Relaxed structures: I4/mmm K2HgO2(110) on C2/c Ta2O5(100)

2 cells of K2HgO2(110) on 3 of Ta2O5(100), with [1-10] along [001]; the film is strained by +3.8% and +1.1% in the plane and −1.7% along its normal. The learned potential PET-MAD placed the film on the substrate, for up to three pairs of terminations. DFT then relaxed up to 6 Å on each side of the interface, with the rest of the substrate held and the rest of the film rigid, and the same atoms of each slab alone.

The interface (14 Hg, 28 K, 118 O and 36 Ta atoms), relaxed in r2SCAN+rVV10:
196
Lattice="0 5.5109 0 -14.5134 0 0 0 0 50.4" pbc="T T F"
O -9.824 2.388 7.5
O -4.986 2.388 7.5
O -0.148 2.388 7.5
O -14.376 5.141 7.502
O -9.538 5.141 7.502
O -4.7 5.141 7.502
Ta -10.759 0.892 8.307
Ta -5.921 0.892 8.307
Ta -1.083 0.892 8.307
O -12.244 2.119 8.314
O -7.406 2.119 8.314
O -2.568 2.119 8.314
Ta -13.44 3.646 8.309
Ta -8.602 3.646 8.309
Ta -3.764 3.646 8.309
O -11.958 4.876 8.314
O -7.12 4.876 8.314
O -2.282 4.876 8.314
O -10.171 0.986 10.102
O -5.333 0.986 10.102
O -0.495 0.986 10.102
O -14.022 3.737 10.105
O -9.184 3.737 10.105
O -4.346 3.737 10.105
O -12.374 0.108 11.442
O -7.536 0.108 11.442
O -2.699 0.108 11.442
O -11.815 2.864 11.442
O -6.977 2.864 11.442
O -2.139 2.864 11.442
Ta -10.869 1.339 11.836
Ta -6.031 1.339 11.836
Ta -1.193 1.339 11.836
Ta -13.318 4.095 11.837
Ta -8.48 4.095 11.837
Ta -3.643 4.095 11.837
O -14.166 2.291 12.651
O -9.328 2.291 12.651
O -4.49 2.291 12.651
O -10.023 5.046 12.651
O -5.186 5.046 12.651
O -0.348 5.046 12.651
O -11.747 1.221 13.755
O -6.909 1.221 13.755
O -2.071 1.221 13.755
O -12.442 3.976 13.755
O -7.604 3.976 13.755
O -2.767 3.976 13.755
Ta -13.282 2.188 14.572
Ta -8.444 2.188 14.572
Ta -3.607 2.188 14.572
Ta -10.907 4.943 14.572
Ta -6.069 4.943 14.572
Ta -1.231 4.943 14.572
O -14.24 0.659 14.957
O -9.402 0.659 14.957
O -4.565 0.659 14.957
O -9.949 3.414 14.957
O -5.111 3.414 14.957
O -0.273 3.414 14.957
O -12.554 2.548 16.303
O -7.716 2.548 16.303
O -2.879 2.548 16.303
O -11.635 5.304 16.303
O -6.797 5.304 16.303
O -1.959 5.304 16.303
O -9.949 1.682 17.648
O -5.111 1.682 17.648
O -0.273 1.682 17.648
O -14.24 4.437 17.648
O -9.402 4.437 17.648
O -4.565 4.437 17.648
Ta -10.907 0.153 18.033
Ta -6.069 0.153 18.033
Ta -1.231 0.153 18.033
Ta -13.282 2.908 18.033
Ta -8.444 2.908 18.033
Ta -3.607 2.908 18.033
O -12.442 1.12 18.851
O -7.604 1.12 18.851
O -2.767 1.12 18.851
O -11.747 3.876 18.851
O -6.909 3.876 18.851
O -2.071 3.876 18.851
O -0.344 0.021 19.949
O -4.493 2.776 19.949
O -10.032 0.057 19.978
O -5.183 0.069 19.957
O -14.167 2.825 19.957
O -9.319 2.812 19.979
Ta -13.301 0.992 20.67
Ta -6.051 3.748 20.67
Ta -8.505 1.021 20.84
Ta -3.659 1.019 20.837
Ta -10.846 3.776 20.839
Ta -1.178 3.774 20.837
O -2.169 2.259 21.137
O -2.669 5.014 21.137
O -11.822 2.233 21.195
O -6.949 2.227 21.174
O -12.402 4.982 21.174
O -7.53 4.988 21.194
O -14.207 1.374 22.314
O -5.144 4.129 22.314
O -9.14 1.454 22.547
O -10.209 4.209 22.546
O -4.156 1.281 22.676
O -0.679 4.037 22.675
O -7.01 0.479 23.819
O -12.337 3.234 23.823
Ta -13.339 1.589 23.942
Ta -6.009 4.346 23.944
O -11.818 0.543 24.244
O -7.528 3.298 24.251
Ta -8.473 1.543 24.404
Ta -10.874 4.301 24.402
Ta -3.773 1.453 24.569
Ta -1.061 4.206 24.57
O -2.408 0.025 24.672
O -2.424 2.78 24.667
O -14.246 0.065 24.813
O -5.099 2.823 24.811
O -9.443 0.013 25
O -9.904 2.769 24.999
O -14.37 2.65 25.128
O -4.979 5.41 25.129
O -7.877 1.507 26.487
O -11.469 4.275 26.487
K -11.056 1.431 26.764
K -1.222 1.416 26.846
Hg -5.902 1.518 26.821
O -3.863 1.515 26.777
K -8.3 4.169 26.767
K -3.61 4.186 26.847
Hg -13.443 4.27 26.82
O -0.97 4.258 26.778
K -8.485 1.43 29.377
O -11.289 1.519 29.437
O -8.051 4.171 29.438
K -10.856 4.252 29.376
O -0.737 1.409 29.507
Hg -13.275 1.464 29.48
K -3.553 1.493 29.45
Hg -6.066 4.221 29.48
K -1.274 4.181 29.452
O -4.091 4.275 29.507
O -8.02 1.273 32.115
K -1.258 1.411 32.113
K -10.828 1.517 32.114
Hg -6.04 1.47 32.114
O -4.06 1.655 32.111
O -0.763 4.028 32.115
Hg -13.297 4.225 32.114
K -8.514 4.167 32.113
K -3.571 4.272 32.114
O -11.317 4.411 32.111
O -0.763 1.273 34.795
K -8.514 1.411 34.793
Hg -13.297 1.47 34.794
K -3.571 1.517 34.795
O -11.317 1.655 34.791
O -8.02 4.028 34.795
Hg -6.04 4.225 34.794
K -1.258 4.167 34.793
K -10.828 4.272 34.795
O -4.06 4.411 34.791
O -8.02 1.273 37.475
K -1.258 1.411 37.473
K -10.828 1.517 37.475
Hg -6.04 1.47 37.474
O -4.06 1.655 37.471
O -0.763 4.028 37.475
Hg -13.297 4.225 37.474
K -8.514 4.167 37.473
K -3.571 4.272 37.475
O -11.317 4.411 37.471
K -8.509 1.434 40.148
K -1.252 4.189 40.148
O -0.776 1.422 40.189
Hg -13.3 1.471 40.188
O -11.312 1.515 40.19
K -3.581 1.502 40.151
O -8.033 4.177 40.189
Hg -6.043 4.226 40.188
K -10.838 4.258 40.151
O -4.056 4.27 40.19
O -8.035 1.449 42.822
Hg -6.049 1.473 42.829
O -4.064 1.487 42.821
Hg -13.305 4.229 42.829
O -11.321 4.243 42.821
O -0.778 4.204 42.822
K -10.788 1.481 42.865
K -1.304 1.457 42.86
K -8.561 4.212 42.86
K -3.531 4.236 42.865

The strained slab of I4/mmm K2HgO2(110) alone (14 Hg, 28 K and 28 O atoms), relaxed in r2SCAN+rVV10:
70
Lattice="0 5.5109 0 -14.5134 0 0 0 0 30.24" pbc="T T F"
O -8.016 1.442 7.117
K -10.762 1.476 7.068
Hg -6.033 1.462 7.118
O -4.051 1.484 7.116
K -1.304 1.451 7.07
Hg -13.291 4.218 7.118
O -11.308 4.239 7.115
K -8.56 4.204 7.072
K -3.504 4.232 7.071
O -0.759 4.198 7.117
O -0.761 1.413 9.734
Hg -13.291 1.461 9.733
O -11.308 1.509 9.733
O -8.017 4.167 9.735
Hg -6.034 4.216 9.735
O -4.05 4.264 9.735
K -8.494 1.426 9.771
K -3.574 1.494 9.769
K -10.833 4.249 9.769
K -1.237 4.182 9.771
O -8.014 1.265 12.442
K -1.252 1.403 12.44
K -10.822 1.509 12.441
Hg -6.034 1.462 12.441
O -4.054 1.648 12.438
O -0.757 4.021 12.442
Hg -13.291 4.217 12.441
K -8.508 4.159 12.44
K -3.565 4.264 12.441
O -11.311 4.403 12.438
O -0.757 1.265 15.122
K -8.508 1.403 15.12
Hg -13.291 1.462 15.121
K -3.565 1.509 15.122
O -11.311 1.648 15.118
O -8.014 4.021 15.122
Hg -6.034 4.217 15.121
K -1.252 4.159 15.12
K -10.822 4.264 15.122
O -4.054 4.403 15.118
O -8.014 1.265 17.802
K -1.252 1.403 17.8
K -10.822 1.509 17.802
Hg -6.034 1.462 17.801
O -4.054 1.648 17.798
O -0.757 4.021 17.802
Hg -13.291 4.217 17.801
K -8.508 4.159 17.8
K -3.565 4.264 17.802
O -11.311 4.403 17.798
K -8.503 1.426 20.475
O -0.77 1.414 20.516
Hg -13.294 1.463 20.515
O -11.306 1.507 20.517
K -3.575 1.495 20.478
K -10.832 4.25 20.478
O -8.027 4.17 20.516
Hg -6.037 4.219 20.515
K -1.246 4.182 20.475
O -4.05 4.262 20.517
O -8.028 1.441 23.148
O -4.058 1.48 23.148
O -11.314 4.235 23.148
O -0.772 4.196 23.148
K -1.298 1.449 23.187
K -10.782 1.473 23.192
Hg -6.042 1.465 23.156
Hg -13.299 4.221 23.156
K -8.555 4.205 23.187
K -3.525 4.229 23.192
